Orthorhombic CdHgPI from first principles

The formula and the starting structure were drawn at random, so another structure may well be more stable.

The geometry is from PBEsol (VASP, 450 eV cutoff) under symmetry constraints. Values from the machine-learned potential SevenNet-0 follow a separate relaxation.

Computing times, on virtual CPUs of a shared server
Method | k-points | One run
PBEsol (VASP) | 7×7×5 | 46 s on 1 CPU
r2SCAN (VASP) | 7×7×5 | 3 min on 1 CPU
SevenNet-0 | n/a | under 1 s on 1 CPU
One run is the wall time to compute the 4-atom cell from scratch, at fixed geometry with those k-points, plus any analysis of its bands, orbitals and charges, which differs between methods.

The formation energy's elemental references include the I2 molecule and orthorhombic P.

{"space_group": "Pmm2 (No. 25)", "abc_angstrom": [4.424, 4.467, 6.364], "angles": [90, 90, 90], "sites": [["P", "1c", 0.5, 0, 0.6896], ["Cd", "1a", 0, 0, 0.5023], ["I", "1b", 0, 0.5, 0.2032], ["Hg", "1d", 0.5, 0.5, 0.8412]]}

Cd has 2 I at 2.93 and 2 P at 2.51 Å; Hg has 2 I at 3.19 and 2 P at 2.43 Å.

Formation energy (eV/atom): PBEsol gives −0.229, SevenNet-0 gives −0.234
Bulk modulus (GPa): PBEsol gives 36
Shear modulus (GPa): PBEsol gives 12

At 0 K, PBEsol finds no imaginary vibration at the zone centre, though SevenNet-0 finds almost no stiffness against one strain.